Relaxed structures from a DFT study of interstitial C near the interface of SiO2 on 4H-SiC(1-100)

They can include metastable forms and reference structures, such as a clean host or a free molecule. Learned potentials proposed many of the starting structures, and made any amorphous part.

A periodic cell (C81H4O69Si112, charge +1, net moment 1 μB), relaxed in HSE06:
266
Lattice="12.3112 0 0 0 10.0772 0 -0.1149 0.7693 25.09" pbc="T T T"
Si 7.627 5.168 0.196
Si 4.532 5.281 0.183
C 7.768 7.073 0.21
C 4.613 7.194 0.165
H 3.042 10.029 0.186
Si 1.484 5.295 0.327
C 1.496 7.184 0.253
Si 10.753 5.146 0.366
C 10.747 7.037 0.379
Si 6.101 2.693 1.149
Si 3.032 2.786 1.133
C 9.155 4.542 1.141
C 6.078 4.578 1.063
Si 3.063 7.763 1.138
Si 6.171 7.772 1.062
Si 12.3 2.65 1.17
Si 9.189 2.697 1.239
C -0.006 4.536 1.187
C 3.04 4.679 1.196
Si 9.219 7.757 1.209
Si 12.286 7.761 1.192
C 3.049 9.631 1.21
C 12.24 9.639 1.209
C 6.173 9.655 1.174
C 9.197 9.653 1.196
Si 1.504 0.195 2.049
Si 4.598 0.204 2.029
C 1.534 2.088 2.041
C 4.555 2.103 2.014
Si 7.669 0.191 2.099
Si 10.728 0.187 2.105
C 7.637 2.086 2.079
C 10.748 2.081 2.083
Si 6.114 5.218 2.878
Si 9.184 5.213 2.921
C 3.059 7.139 2.928
C 6.153 7.117 2.862
Si 12.287 5.202 2.954
Si 3.05 5.253 2.954
C 9.212 7.108 2.959
C 12.29 7.102 2.952
Si 1.517 2.708 3.818
Si 4.574 2.711 3.8
Si 7.653 2.707 3.832
Si 10.746 2.705 3.837
C 1.516 4.597 3.848
C 4.589 4.602 3.811
C 7.647 4.595 3.807
C 10.731 4.592 3.822
Si 1.517 7.748 3.826
Si 7.667 7.736 3.814
Si 10.752 7.732 3.839
Si 4.609 7.754 3.784
C 1.504 9.636 3.829
C 4.599 9.642 3.812
C 7.671 9.624 3.855
C 10.74 9.621 3.862
Si 3.051 0.185 4.697
Si 6.127 0.188 4.708
Si 9.207 0.182 4.733
Si 12.284 0.185 4.721
C 3.047 2.081 4.703
C 6.113 2.081 4.696
C 9.203 2.079 4.718
C 12.286 2.082 4.715
Si 1.508 5.228 5.614
Si 4.591 5.229 5.58
Si 7.66 5.227 5.582
Si 10.739 5.226 5.593
C 1.514 7.121 5.612
C 4.601 7.125 5.576
C 7.669 7.119 5.594
C 10.749 7.116 5.614
Si 3.043 2.707 6.466
Si 6.122 2.706 6.456
Si 9.208 2.707 6.481
Si 12.278 2.708 6.479
C 3.054 4.597 6.495
C 6.121 4.593 6.465
C 9.205 4.596 6.48
C 12.27 4.596 6.499
Si -0.029 7.743 6.498
Si 3.061 7.743 6.476
Si 6.135 7.747 6.469
Si 9.209 7.744 6.486
C -0.029 9.631 6.5
C 3.048 9.632 6.481
C 6.132 9.634 6.483
C 9.214 9.632 6.505
C 4.583 2.079 7.332
C 7.664 2.08 7.348
Si 4.589 10.261 7.347
C 1.5 2.08 7.36
C 10.748 2.087 7.388
Si 1.508 10.263 7.367
Si 7.672 10.264 7.364
Si 10.751 10.266 7.387
Si 6.125 5.227 8.224
C 6.145 7.119 8.244
Si 3.056 5.226 8.272
Si 9.208 5.231 8.251
Si 12.261 5.227 8.272
C -0.036 7.119 8.288
C 3.064 7.119 8.269
C 9.212 7.122 8.267
Si 1.487 2.701 9.118
Si 4.588 2.709 9.075
Si 7.666 2.71 9.103
C 1.491 4.589 9.145
C 7.658 4.596 9.091
Si 1.515 7.743 9.141
Si 4.624 7.734 9.133
Si 7.677 7.749 9.143
C 4.596 9.619 9.12
C 7.682 9.634 9.141
Si 10.74 2.715 9.161
C 4.61 4.596 9.163
C 10.726 4.606 9.204
Si 10.732 7.747 9.177
C 1.503 9.631 9.154
C 10.757 9.636 9.173
C 3.046 2.054 9.941
C 6.11 2.069 9.941
C 9.193 2.08 10.012
Si 3.061 10.232 9.994
Si 6.132 10.262 9.98
Si 9.217 10.274 10.037
C -0.026 2.094 10.08
Si -0.025 10.265 10.069
Si 7.656 5.239 10.83
Si 1.483 5.234 10.901
C 1.522 7.125 10.924
C 4.67 7.118 10.928
C 7.685 7.135 10.931
Si 4.66 5.225 10.958
Si 10.713 5.257 11.003
C 10.714 7.149 10.993
Si 3.053 2.714 11.633
Si 6.104 2.687 11.67
C 3.045 4.589 11.733
Si 9.205 2.687 11.776
C 6.214 4.553 11.844
C 9.122 4.564 11.777
Si -0.027 7.747 11.804
Si 3.112 7.699 11.754
Si 6.185 7.802 11.827
C 3.081 9.58 11.784
C 6.144 9.678 11.752
C 9.225 9.696 11.83
Si 12.239 2.747 11.856
C -0.046 4.634 11.911
Si 9.175 7.819 11.869
C -0.019 9.621 11.883
C 1.566 2.048 12.62
C 4.548 2.089 12.578
C 7.605 2.122 12.626
Si 4.609 10.261 12.645
C 10.73 2.08 12.702
Si 1.57 10.166 12.675
Si 7.655 10.331 12.66
Si 10.756 10.284 12.794
O 8.706 4.935 13.136
O 3.261 6.942 13.221
O -0.041 7.077 13.304
Si 2.997 5.356 13.413
Si 7.164 4.455 13.508
O 6.392 7.508 13.456
O 8.974 7.571 13.499
Si 0.08 5.482 13.607
H 10.675 2.488 13.72
O 7.291 2.835 13.856
C 1.848 2.41 13.982
Si 4.039 2.834 14.134
O 1.578 5.165 14.143
H 4.632 9.837 14.057
O 1.757 9.719 14.215
O 7.61 9.734 14.174
O 4.033 4.445 14.304
Si 7.664 8.107 14.334
O 10.836 9.841 14.367
O 6.612 5.097 14.845
O 11.416 5.071 14.818
O 1.284 2.462 15.01
O 4.302 2.111 15.506
O 2.811 7.743 15.75
Si 1.782 9.002 15.675
O 7.668 7.839 15.923
Si 11.198 9.433 15.903
O 0.253 8.545 15.951
Si 11.367 4.684 16.396
Si 6.141 5.178 16.391
O 11.028 3.108 16.497
O 5.102 6.42 16.462
O 9.967 8.696 16.605
O 2.323 10.118 16.728
O 11.542 0.637 16.798
Si 4.007 7.528 16.846
Si 4.237 2.848 16.975
O 5.503 3.818 16.998
O 2.961 3.813 17.115
O 0.494 4.921 17.135
O 10.178 5.478 17.121
O 4.644 9.024 17.095
O 7.49 5.267 17.207
Si 8.517 8.369 17.245
Si 11.691 2.039 17.515
Si 3.612 10.14 17.729
O 0.918 2.43 17.823
O 4.219 1.555 17.938
Si 1.545 3.919 17.881
Si 8.831 5.543 18.018
O 7.787 9.65 17.966
O 3.269 7.105 18.223
O 8.68 7.149 18.332
O 10.987 2.119 18.951
O 8.884 4.377 19.154
O 3.186 9.591 19.184
O 1.842 4.365 19.397
Si 8.017 10.214 19.511
Si 3.335 8.014 19.569
O 9.582 9.788 19.643
O 7.891 1.798 19.788
O 4.814 7.782 20.156
Si 8.554 3.263 20.326
O 11.695 8.177 20.369
Si 11.266 2.172 20.549
O 2.077 7.619 20.465
O 7 9.328 20.466
Si 10.666 9.385 20.768
Si 1.208 4.352 20.887
O 0.194 3.099 20.99
O 11.518 0.659 21.07
O 9.898 2.818 21.114
O 0.394 5.749 21.067
Si 0.61 7.356 21.083
Si 6.106 8.081 21.077
O 6.93 6.693 21.252
O 7.77 4.198 21.432
O 2.428 4.145 21.963
O 9.673 8.979 21.966
Si 7.791 5.658 22.172
O 9.231 6.431 22.364
O 5.485 8.361 22.533
O 0.632 7.903 22.588
Si 9.371 7.892 23.086
O 2.938 8.979 23.137
Si 2.742 4.51 23.508
Si 4.475 8.939 23.628
O 7.309 5.474 23.722
Si 1.41 8.798 23.662
O 0.766 10.305 23.705
O 4.091 5.42 23.768
O 4.969 10.5 23.759
O 7.65 0.902 23.881
O 10.495 0.871 23.915
O 1.459 5.422 23.923
O 8.001 8.24 23.929
H 10.69 5.498 24.046
O 10.646 8.115 24.066
Si 11.983 1.039 24.582
Si 6.176 1.121 24.571
Si 9.072 1.209 24.62
O 2.86 3.265 24.581
O -0.091 2.655 24.785
O 5.963 2.727 24.764
O 9.083 2.828 24.832

A periodic cell (C81H4O69Si112, charge +1, net moment 1 μB), relaxed in HSE06:
266
Lattice="12.3112 0 0 0 10.0772 0 -0.1149 0.7693 25.09" pbc="T T T"
Si 7.627 5.168 0.194
Si 4.532 5.28 0.182
C 7.768 7.072 0.209
C 4.612 7.193 0.163
H 3.042 10.029 0.185
Si 1.484 5.295 0.326
C 1.496 7.184 0.251
Si 10.753 5.145 0.364
C 10.747 7.037 0.377
Si 6.101 2.692 1.147
Si 3.032 2.786 1.131
C 9.155 4.542 1.14
C 6.078 4.577 1.061
Si 3.063 7.762 1.137
Si 6.171 7.771 1.06
Si 12.3 2.649 1.168
Si 9.189 2.697 1.238
C -0.006 4.536 1.186
C 3.04 4.679 1.194
Si 9.219 7.757 1.208
Si 12.286 7.76 1.191
C 3.049 9.63 1.209
C 12.24 9.639 1.208
C 6.173 9.655 1.173
C 9.197 9.653 1.195
Si 1.504 0.195 2.048
Si 4.598 0.204 2.028
C 1.534 2.087 2.039
C 4.555 2.102 2.013
Si 7.669 0.19 2.097
Si 10.728 0.186 2.103
C 7.636 2.086 2.077
C 10.748 2.081 2.081
Si 6.114 5.218 2.876
Si 9.184 5.212 2.919
C 3.059 7.139 2.926
C 6.153 7.117 2.86
Si 12.287 5.201 2.952
Si 3.05 5.253 2.952
C 9.212 7.108 2.958
C 12.29 7.101 2.951
Si 1.517 2.708 3.816
Si 4.574 2.711 3.798
Si 7.653 2.707 3.83
Si 10.746 2.704 3.836
C 1.515 4.597 3.847
C 4.589 4.601 3.81
C 7.647 4.595 3.805
C 10.731 4.591 3.821
Si 1.517 7.748 3.824
Si 7.667 7.736 3.812
Si 10.752 7.732 3.838
Si 4.609 7.753 3.783
C 1.504 9.635 3.828
C 4.599 9.641 3.81
C 7.671 9.624 3.854
C 10.74 9.621 3.861
Si 3.051 0.185 4.696
Si 6.127 0.188 4.706
Si 9.206 0.182 4.731
Si 12.284 0.185 4.72
C 3.047 2.081 4.702
C 6.113 2.081 4.695
C 9.202 2.079 4.716
C 12.286 2.082 4.713
Si 1.508 5.228 5.613
Si 4.591 5.229 5.579
Si 7.66 5.227 5.581
Si 10.738 5.226 5.592
C 1.514 7.121 5.611
C 4.601 7.124 5.574
C 7.669 7.118 5.593
C 10.749 7.115 5.613
Si 3.043 2.707 6.464
Si 6.122 2.705 6.455
Si 9.208 2.706 6.479
Si 12.278 2.707 6.478
C 3.054 4.597 6.494
C 6.121 4.592 6.464
C 9.205 4.595 6.479
C 12.27 4.596 6.497
Si -0.029 7.742 6.496
Si 3.061 7.743 6.475
Si 6.135 7.746 6.467
Si 9.209 7.743 6.484
C -0.029 9.631 6.498
C 3.048 9.631 6.479
C 6.132 9.633 6.482
C 9.214 9.631 6.504
C 4.583 2.079 7.33
C 7.664 2.079 7.346
Si 4.589 10.261 7.345
C 1.5 2.08 7.359
C 10.748 2.087 7.386
Si 1.508 10.262 7.365
Si 7.672 10.264 7.362
Si 10.751 10.265 7.386
Si 6.125 5.227 8.222
Si 9.208 5.23 8.249
C 6.145 7.118 8.242
Si 3.055 5.225 8.27
Si 12.261 5.227 8.271
C -0.037 7.119 8.286
C 3.064 7.119 8.268
C 9.212 7.121 8.266
Si 1.487 2.701 9.116
Si 4.588 2.709 9.074
Si 7.666 2.709 9.101
C 1.491 4.588 9.144
C 7.657 4.596 9.09
Si 1.515 7.742 9.139
Si 4.624 7.734 9.132
Si 7.677 7.749 9.141
C 4.596 9.619 9.118
C 7.682 9.634 9.14
Si 10.74 2.715 9.159
C 4.61 4.596 9.161
C 10.725 4.605 9.203
Si 10.732 7.746 9.175
C 1.503 9.631 9.153
C 10.756 9.635 9.171
C 3.046 2.053 9.939
C 6.11 2.068 9.94
C 9.193 2.079 10.011
Si 3.061 10.231 9.993
Si 6.131 10.262 9.979
Si 9.217 10.273 10.035
C -0.026 2.093 10.079
Si -0.026 10.264 10.067
Si 7.656 5.239 10.829
Si 1.483 5.234 10.899
C 1.522 7.124 10.923
C 4.669 7.117 10.927
C 7.685 7.134 10.929
Si 4.66 5.225 10.957
Si 10.713 5.256 11.001
C 10.714 7.149 10.992
Si 3.052 2.713 11.63
Si 6.103 2.686 11.668
C 3.045 4.588 11.732
Si 9.205 2.686 11.775
C 6.214 4.552 11.842
C 9.121 4.564 11.776
Si -0.027 7.746 11.802
Si 3.112 7.698 11.752
Si 6.185 7.802 11.826
C 3.081 9.58 11.783
C 6.143 9.678 11.75
C 9.225 9.696 11.829
Si 12.239 2.746 11.854
C -0.046 4.633 11.91
Si 9.175 7.819 11.868
C -0.019 9.621 11.881
C 1.566 2.047 12.619
C 4.547 2.089 12.576
C 7.605 2.121 12.625
Si 4.608 10.261 12.643
C 10.73 2.08 12.701
Si 1.569 10.166 12.674
Si 7.654 10.33 12.659
Si 10.756 10.284 12.793
O 8.706 4.935 13.134
O 3.261 6.941 13.22
O -0.041 7.076 13.302
Si 2.996 5.355 13.412
Si 7.164 4.455 13.507
O 6.392 7.507 13.455
O 8.973 7.57 13.498
Si 0.08 5.481 13.606
H 10.675 2.488 13.719
O 7.29 2.834 13.854
C 1.847 2.41 13.98
Si 4.039 2.834 14.133
O 1.578 5.164 14.142
H 4.632 9.837 14.056
O 1.756 9.718 14.213
O 7.61 9.733 14.173
O 4.034 4.445 14.302
Si 7.664 8.107 14.332
O 10.835 9.841 14.365
O 6.614 5.096 14.846
O 11.416 5.069 14.815
O 1.283 2.461 15.008
O 4.301 2.11 15.504
O 2.809 7.743 15.748
Si 1.78 9.001 15.674
O 7.667 7.838 15.922
O 0.252 8.544 15.95
Si 11.197 9.433 15.902
Si 11.366 4.683 16.393
Si 6.139 5.178 16.39
O 11.027 3.107 16.494
O 5.101 6.42 16.458
O 9.966 8.696 16.603
O 2.321 10.117 16.726
O 11.541 0.636 16.797
Si 4.005 7.528 16.844
Si 4.234 2.848 16.972
O 5.501 3.818 16.997
O 2.959 3.814 17.112
O 0.492 4.92 17.134
O 10.175 5.476 17.116
O 4.642 9.024 17.092
O 7.486 5.268 17.21
Si 8.516 8.368 17.244
Si 11.691 2.039 17.513
Si 3.61 10.14 17.727
O 0.917 2.429 17.82
O 4.216 1.555 17.936
Si 1.544 3.919 17.879
Si 8.83 5.542 18.017
O 7.786 9.649 17.965
O 3.27 7.104 18.221
O 8.68 7.149 18.331
O 10.987 2.119 18.95
O 8.885 4.376 19.153
O 3.185 9.59 19.183
O 1.841 4.364 19.395
Si 8.017 10.214 19.509
Si 3.335 8.014 19.567
O 9.582 9.787 19.641
O 7.891 1.798 19.786
O 4.814 7.782 20.154
Si 8.554 3.262 20.324
O 11.695 8.177 20.367
Si 11.266 2.172 20.547
O 2.076 7.618 20.463
O 7 9.328 20.465
Si 10.666 9.385 20.767
Si 1.208 4.352 20.885
O 0.194 3.099 20.989
O 11.518 0.658 21.068
O 9.898 2.817 21.113
O 0.394 5.749 21.066
Si 0.61 7.356 21.081
Si 6.106 8.081 21.075
O 6.93 6.692 21.25
O 7.77 4.198 21.43
O 2.428 4.144 21.961
O 9.673 8.978 21.964
Si 7.791 5.657 22.17
O 9.231 6.431 22.363
O 5.484 8.361 22.532
O 0.632 7.903 22.586
Si 9.371 7.891 23.084
O 2.938 8.979 23.136
Si 2.742 4.51 23.506
Si 4.475 8.939 23.626
O 7.309 5.474 23.721
Si 1.41 8.798 23.66
O 0.766 10.305 23.704
O 4.091 5.42 23.767
O 4.969 10.5 23.758
O 7.65 0.902 23.88
O 10.495 0.871 23.914
O 1.459 5.422 23.921
O 8.001 8.24 23.928
H 10.69 5.497 24.044
O 10.646 8.114 24.064
Si 11.983 1.038 24.581
Si 6.176 1.121 24.569
Si 9.072 1.208 24.619
O 2.86 3.265 24.579
O -0.091 2.654 24.783
O 5.963 2.727 24.762
O 9.083 2.828 24.83

A periodic cell (C81H4O69Si112), relaxed in HSE06:
266
Lattice="12.3112 0 0 0 10.0772 0 -0.1149 0.7693 25.09" pbc="T T T"
Si 7.632 5.161 0.194
Si 4.537 5.272 0.184
C 7.774 7.065 0.214
C 4.619 7.185 0.169
H 3.05 10.017 0.187
Si 1.489 5.288 0.329
C 1.502 7.177 0.254
Si 10.757 5.136 0.366
C 10.752 7.028 0.379
Si 3.038 2.776 1.127
C 9.159 4.531 1.139
C 6.084 4.568 1.06
Si 3.07 7.752 1.144
Si 6.178 7.761 1.068
Si -0.005 2.64 1.171
Si 6.107 2.683 1.151
Si 9.195 2.686 1.242
C -0.001 4.527 1.186
C 3.045 4.669 1.194
Si 9.225 7.746 1.214
Si 12.291 7.751 1.195
C 3.056 9.62 1.21
C 6.18 9.645 1.176
C 9.203 9.642 1.199
C 12.246 9.629 1.21
Si 4.605 0.193 2.033
C 1.542 2.076 2.034
C 4.561 2.092 2.01
Si 1.512 0.183 2.051
Si 7.675 0.179 2.104
Si 10.734 0.175 2.109
C 7.642 2.075 2.079
C 10.755 2.07 2.08
Si 6.121 5.205 2.882
Si 9.189 5.199 2.925
C 3.066 7.126 2.928
C 6.161 7.104 2.863
Si 3.057 5.239 2.956
Si 12.293 5.189 2.957
C -0.015 7.089 2.951
C 9.219 7.095 2.961
Si 1.528 2.694 3.814
Si 4.581 2.697 3.801
Si 7.659 2.693 3.836
Si 10.755 2.69 3.838
C 1.522 4.583 3.846
C 4.597 4.587 3.81
C 7.653 4.581 3.808
C 10.738 4.577 3.822
Si 1.525 7.733 3.829
Si 4.616 7.739 3.789
Si 7.674 7.722 3.821
Si 10.759 7.718 3.844
C 1.513 9.621 3.826
C 4.607 9.627 3.811
C 7.678 9.61 3.856
C 10.748 9.607 3.862
Si -0.017 0.169 4.723
Si 3.059 0.17 4.7
Si 6.133 0.173 4.715
Si 9.214 0.166 4.737
C -0.01 2.066 4.705
C 3.054 2.066 4.699
C 6.116 2.066 4.696
C 9.211 2.063 4.709
Si 1.516 5.211 5.618
Si 4.6 5.212 5.586
Si 7.667 5.209 5.591
Si 10.745 5.208 5.6
C 1.522 7.104 5.608
C 4.609 7.108 5.574
C 7.676 7.101 5.595
C 10.756 7.098 5.613
Si -0.015 2.688 6.474
Si 3.053 2.689 6.468
Si 6.127 2.686 6.466
Si 9.217 2.686 6.477
C 3.062 4.58 6.492
C 6.128 4.575 6.47
C 9.212 4.576 6.482
C 12.278 4.578 6.498
Si -0.021 7.723 6.501
Si 3.069 7.725 6.478
Si 6.141 7.729 6.477
Si 9.216 7.724 6.493
C -0.016 9.611 6.495
C 3.057 9.613 6.477
C 6.138 9.617 6.484
C 9.222 9.612 6.503
C 4.581 2.062 7.338
C 7.673 2.061 7.332
C 1.516 2.061 7.362
C 10.769 2.064 7.355
Si 1.521 10.243 7.37
Si 4.595 10.244 7.357
Si 7.681 10.246 7.371
Si 10.762 10.243 7.386
Si 6.135 5.204 8.239
C 6.149 7.098 8.245
Si 3.066 5.207 8.275
Si 9.211 5.207 8.264
Si 12.266 5.206 8.28
C -0.027 7.096 8.283
C 3.071 7.1 8.262
C 9.218 7.098 8.266
Si 1.511 2.679 9.129
Si 4.594 2.689 9.097
Si 7.683 2.68 9.1
Si 10.754 2.689 9.125
C 1.499 4.565 9.14
C 7.667 4.573 9.105
Si 1.525 7.721 9.138
Si 4.627 7.717 9.14
C 4.601 9.604 9.122
C 7.69 9.611 9.139
C 4.612 4.577 9.162
C 10.731 4.58 9.209
Si 7.681 7.728 9.15
Si 10.739 7.715 9.181
C 1.518 9.61 9.153
C 10.768 9.602 9.162
C 9.24 2.049 9.942
C 6.118 2.059 9.915
C 3.045 2.04 9.998
C -0.014 2.062 10.048
Si 3.073 10.217 10.011
Si 9.228 10.25 10.037
Si 6.145 10.258 9.992
Si -0.019 10.23 10.058
Si 1.495 5.207 10.897
Si 7.652 5.206 10.867
C 1.529 7.099 10.913
C 4.663 7.091 10.924
C 7.683 7.107 10.925
Si 4.672 5.194 10.967
Si 10.692 5.21 11.033
C 10.719 7.099 10.993
Si 6.201 2.631 11.681
Si 9.171 2.607 11.731
Si 3.119 2.712 11.716
C 3.043 4.569 11.734
C 6.141 9.648 11.741
Si 12.203 2.729 11.79
C 9.103 4.493 11.815
Si -0.022 7.702 11.794
Si 3.116 7.672 11.761
Si 6.178 7.795 11.813
C 3.094 9.564 11.8
C 9.252 9.628 11.816
C 6.211 4.531 11.856
C -0.036 4.599 11.905
Si 9.174 7.774 11.866
C -0.013 9.579 11.87
C 7.679 2.007 12.448
C 1.538 2.006 12.644
C 10.738 2.036 12.647
C 4.598 2.078 12.574
Si 7.68 10.339 12.622
Si 1.568 10.099 12.666
Si 4.641 10.267 12.657
Si 10.748 10.245 12.767
O 8.671 4.7 13.202
O 3.221 6.916 13.224
O 0.003 7.033 13.298
Si 3.033 5.311 13.419
O 6.349 7.516 13.436
O 8.946 7.469 13.484
Si 7.073 4.41 13.598
Si 0.116 5.438 13.605
H 10.638 2.462 13.653
C 1.358 2.279 13.937
O 1.607 5.078 14.148
O 7.646 9.677 14.129
H 4.647 9.822 14.065
Si 4.79 2.958 14.161
O 4.164 4.497 14.224
O 1.704 9.72 14.223
Si 7.644 8.06 14.31
O 6.366 3.14 14.409
O 10.835 9.831 14.354
O 11.423 5.047 14.802
O 6.846 5.423 14.864
O 1.097 2.444 15.028
O 4.02 2.211 15.363
O 2.769 7.775 15.745
Si 1.728 9.013 15.684
O 7.651 7.859 15.924
Si 11.167 9.446 15.896
O 0.208 8.541 15.968
Si 6.121 5.284 16.316
Si 11.267 4.699 16.378
O 5.088 6.534 16.41
O 10.95 3.12 16.509
O 9.943 8.728 16.622
O 2.233 10.138 16.742
O 11.522 0.661 16.779
Si 4.081 2.956 16.816
O 5.356 3.925 16.795
Si 3.993 7.617 16.813
O 10.017 5.479 17.009
O 4.599 9.133 17.036
O 2.833 3.945 17.05
O 0.346 4.975 17.196
Si 8.486 8.389 17.235
O 7.315 5.273 17.371
Si 11.647 2.059 17.509
Si 3.563 10.239 17.681
O 4.108 1.681 17.825
O 0.867 2.482 17.807
Si 1.458 3.988 17.871
Si 8.743 5.561 18.009
O 7.767 9.67 17.977
O 3.283 7.202 18.211
O 8.654 7.172 18.329
O 10.965 2.119 18.96
O 8.903 4.4 19.151
O 3.215 9.693 19.167
O 1.811 4.397 19.387
Si 3.34 8.113 19.549
Si 8.008 10.239 19.51
O 9.572 9.817 19.655
O 7.882 1.824 19.783
O 4.802 7.855 20.168
Si 8.546 3.289 20.313
O 2.07 7.712 20.437
O 11.691 8.214 20.37
O 7.003 9.36 20.487
Si 11.25 2.198 20.553
Si 10.658 9.414 20.775
Si 1.199 4.382 20.881
O 0.171 3.139 20.99
O 11.507 0.689 21.087
O 9.882 2.842 21.118
O 0.413 5.795 21.06
Si 0.62 7.403 21.068
Si 6.105 8.111 21.081
O 6.922 6.715 21.243
O 7.754 4.22 21.418
O 2.42 4.157 21.954
O 9.674 8.992 21.975
Si 7.782 5.676 22.161
O 9.227 6.442 22.353
O 0.641 7.919 22.584
O 5.499 8.363 22.55
Si 9.375 7.896 23.087
O 2.947 8.978 23.143
Si 2.741 4.51 23.502
Si 4.482 8.936 23.639
O 7.308 5.484 23.715
Si 1.419 8.799 23.668
O 0.778 10.307 23.711
O 4.092 5.418 23.764
O 4.971 10.499 23.766
O 7.656 0.893 23.883
O 10.501 0.862 23.919
O 1.459 5.421 23.922
O 8.008 8.239 23.935
H 10.691 5.492 24.044
O 10.652 8.105 24.065
Si 11.989 1.032 24.587
Si 6.183 1.113 24.576
Si 9.077 1.198 24.625
O 2.863 3.262 24.571
O -0.087 2.648 24.782
O 5.972 2.72 24.763
O 9.087 2.817 24.833
